Relaxed surfaces of Bi2Sn3Te6 (R-3m)

Miller indices refer to the conventional cell with roughly a = 4.5 Å, c = 65.0 Å. A slab's termination, or an adsorbate's site, needn't be the most stable one. Unless it was free, the lattice is the bulk crystal's, which may come from another functional.

A (0001) slab (2 Bi, 3 Sn and 6 Te atoms), relaxed in RPBE:
11
Lattice="4.4459 0 0 -2.2229 3.8502 0 0 0 33.2549" pbc="T T F"
Te 0 0 7.032
Bi 2.223 1.283 8.735
Te 0 2.567 10.878
Sn 0 0 12.746
Te 2.223 1.283 14.71
Sn 0 2.567 16.627
Te 0 0 18.545
Sn 2.223 1.283 20.509
Te 0 2.567 22.377
Bi 0 0 24.52
Te 2.223 1.283 26.223

A (0001) slab with O added as an adsorbate (6 Bi, 1 O, 9 Sn and 18 Te atoms), relaxed in RPBE with the first 27 atoms held:
34
Lattice="0 7.7005 0 -6.6688 3.8502 0 0 0 33.2549" pbc="T T F"
Te 0 0 5.782
Te -2.223 3.85 5.782
Te -4.446 7.7 5.782
Bi -2.223 1.283 7.485
Bi -4.446 5.134 7.485
Bi 0 5.134 7.485
Te -4.446 2.567 9.628
Te 0 2.567 9.628
Te -2.223 6.417 9.628
Sn 0 0 11.496
Sn -2.223 3.85 11.496
Sn -4.446 7.7 11.496
Te -2.223 1.283 13.46
Te -4.446 5.134 13.46
Te 0 5.134 13.46
Sn -4.446 2.567 15.377
Sn 0 2.567 15.377
Sn -2.223 6.417 15.377
Te 0 0 17.295
Te -2.223 3.85 17.295
Te -4.446 7.7 17.295
Sn -2.223 1.283 19.259
Sn -4.446 5.134 19.259
Sn 0 5.134 19.259
Te -4.446 2.567 21.127
Te 0 2.567 21.127
Te -2.223 6.417 21.127
O -5.778 6.935 22.985
Bi -3.822 8.061 23.496
Bi -1.27 4.267 23.842
Bi -5.832 4.466 23.842
Te -1.46 1.724 25.441
Te -3.569 5.567 25.465
Te -5.854 9.528 25.465

A (0001) slab with O added as an adsorbate (6 Bi, 1 O, 9 Sn and 18 Te atoms), relaxed in RPBE with the first 27 atoms held:
34
Lattice="0 7.7005 0 -6.6688 3.8502 0 0 0 33.2549" pbc="T T F"
Te 0 0 5.782
Te -2.223 3.85 5.782
Te -4.446 7.7 5.782
Bi -2.223 1.283 7.485
Bi -4.446 5.134 7.485
Bi 0 5.134 7.485
Te -4.446 2.567 9.628
Te 0 2.567 9.628
Te -2.223 6.417 9.628
Sn 0 0 11.496
Sn -2.223 3.85 11.496
Sn -4.446 7.7 11.496
Te -2.223 1.283 13.46
Te -4.446 5.134 13.46
Te 0 5.134 13.46
Sn -4.446 2.567 15.377
Sn 0 2.567 15.377
Sn -2.223 6.417 15.377
Te 0 0 17.295
Te -2.223 3.85 17.295
Te -4.446 7.7 17.295
Sn -2.223 1.283 19.259
Sn -4.446 5.134 19.259
Sn 0 5.134 19.259
Te -4.446 2.567 21.127
Te 0 2.567 21.127
Te -2.223 6.417 21.127
Bi -2.191 3.844 23.21
Bi -4.436 7.734 23.204
Bi -0.076 7.661 23.399
Te -0.035 5.043 24.979
Te -2.323 9 24.98
O -5.605 4.482 25.184
Te -3.903 5.449 25.254

A (0001) slab with S added as an adsorbate (6 Bi, 1 S, 9 Sn and 18 Te atoms), relaxed in RPBE with the first 27 atoms held:
34
Lattice="0 7.7005 0 -6.6688 3.8502 0 0 0 33.2549" pbc="T T F"
Te 0 0 5.782
Te -2.223 3.85 5.782
Te -4.446 7.7 5.782
Bi -2.223 1.283 7.485
Bi -4.446 5.134 7.485
Bi 0 5.134 7.485
Te -4.446 2.567 9.628
Te 0 2.567 9.628
Te -2.223 6.417 9.628
Sn 0 0 11.496
Sn -2.223 3.85 11.496
Sn -4.446 7.7 11.496
Te -2.223 1.283 13.46
Te -4.446 5.134 13.46
Te 0 5.134 13.46
Sn -4.446 2.567 15.377
Sn 0 2.567 15.377
Sn -2.223 6.417 15.377
Te 0 0 17.295
Te -2.223 3.85 17.295
Te -4.446 7.7 17.295
Sn -2.223 1.283 19.259
Sn -4.446 5.134 19.259
Sn 0 5.134 19.259
Te -4.446 2.567 21.127
Te 0 2.567 21.127
Te -2.223 6.417 21.127
Bi -2.261 3.807 23.154
Bi -4.414 7.657 23.158
Bi -6.662 3.923 23.572
Te -2.356 1.37 24.962
Te -4.307 5.226 24.962
Te -0.004 4.179 25.336
S -6.606 10.353 25.932

A (0001) slab with S added as an adsorbate (6 Bi, 1 S, 9 Sn and 18 Te atoms), relaxed in RPBE with the first 27 atoms held:
34
Lattice="0 7.7005 0 -6.6688 3.8502 0 0 0 33.2549" pbc="T T F"
Te 0 0 5.782
Te -2.223 3.85 5.782
Te -4.446 7.7 5.782
Bi -2.223 1.283 7.485
Bi -4.446 5.134 7.485
Bi 0 5.134 7.485
Te -4.446 2.567 9.628
Te 0 2.567 9.628
Te -2.223 6.417 9.628
Sn 0 0 11.496
Sn -2.223 3.85 11.496
Sn -4.446 7.7 11.496
Te -2.223 1.283 13.46
Te -4.446 5.134 13.46
Te 0 5.134 13.46
Sn -4.446 2.567 15.377
Sn 0 2.567 15.377
Sn -2.223 6.417 15.377
Te 0 0 17.295
Te -2.223 3.85 17.295
Te -4.446 7.7 17.295
Sn -2.223 1.283 19.259
Sn -4.446 5.134 19.259
Sn 0 5.134 19.259
Te -4.446 2.567 21.127
Te 0 2.567 21.127
Te -2.223 6.417 21.127
Bi -2.108 3.785 23.265
Bi -0.112 7.636 23.261
Bi -4.444 7.832 23.265
Te -4.446 5.134 24.919
Te -2.222 1.284 25.028
Te -6.668 8.985 25.028
S -4.443 5.135 27.204

A (0001) slab with S added as an adsorbate (6 Bi, 1 S, 9 Sn and 18 Te atoms), relaxed in RPBE with the first 27 atoms held:
34
Lattice="0 7.7005 0 -6.6688 3.8502 0 0 0 33.2549" pbc="T T F"
Te 0 0 5.782
Te -2.223 3.85 5.782
Te -4.446 7.7 5.782
Bi -2.223 1.283 7.485
Bi -4.446 5.134 7.485
Bi 0 5.134 7.485
Te -4.446 2.567 9.628
Te 0 2.567 9.628
Te -2.223 6.417 9.628
Sn 0 0 11.496
Sn -2.223 3.85 11.496
Sn -4.446 7.7 11.496
Te -2.223 1.283 13.46
Te -4.446 5.134 13.46
Te 0 5.134 13.46
Sn -4.446 2.567 15.377
Sn 0 2.567 15.377
Sn -2.223 6.417 15.377
Te 0 0 17.295
Te -2.223 3.85 17.295
Te -4.446 7.7 17.295
Sn -2.223 1.283 19.259
Sn -4.446 5.134 19.259
Sn 0 5.134 19.259
Te -4.446 2.567 21.127
Te 0 2.567 21.127
Te -2.223 6.417 21.127
Bi -4.45 8.021 23.162
Bi -0.104 0.112 23.359
Bi -2.137 3.956 23.365
Te -2.29 1.403 25.061
Te -6.62 9.105 25.053
Te -4.459 4.937 25.257
S -4.453 3.24 26.861

A (0001) slab (6 Bi, 9 Sn and 18 Te atoms), relaxed in RPBE with the first 27 atoms held:
33
Lattice="0 7.7005 0 -6.6688 3.8502 0 0 0 33.2549" pbc="T T F"
Te 0 0 5.782
Te -2.223 3.85 5.782
Te -4.446 7.7 5.782
Bi -2.223 1.283 7.485
Bi -4.446 5.134 7.485
Bi 0 5.134 7.485
Te -4.446 2.567 9.628
Te 0 2.567 9.628
Te -2.223 6.417 9.628
Sn 0 0 11.496
Sn -2.223 3.85 11.496
Sn -4.446 7.7 11.496
Te -2.223 1.283 13.46
Te -4.446 5.134 13.46
Te 0 5.134 13.46
Sn -4.446 2.567 15.377
Sn 0 2.567 15.377
Sn -2.223 6.417 15.377
Te 0 0 17.295
Te -2.223 3.85 17.295
Te -4.446 7.7 17.295
Sn -2.223 1.283 19.259
Sn -4.446 5.134 19.259
Sn 0 5.134 19.259
Te -4.446 2.567 21.127
Te 0 2.567 21.127
Te -2.223 6.417 21.127
Bi 0 0.001 23.263
Bi -2.223 3.851 23.251
Bi -4.446 7.701 23.251
Te -2.225 1.285 24.969
Te -4.443 5.136 24.972
Te -0.001 5.133 24.968
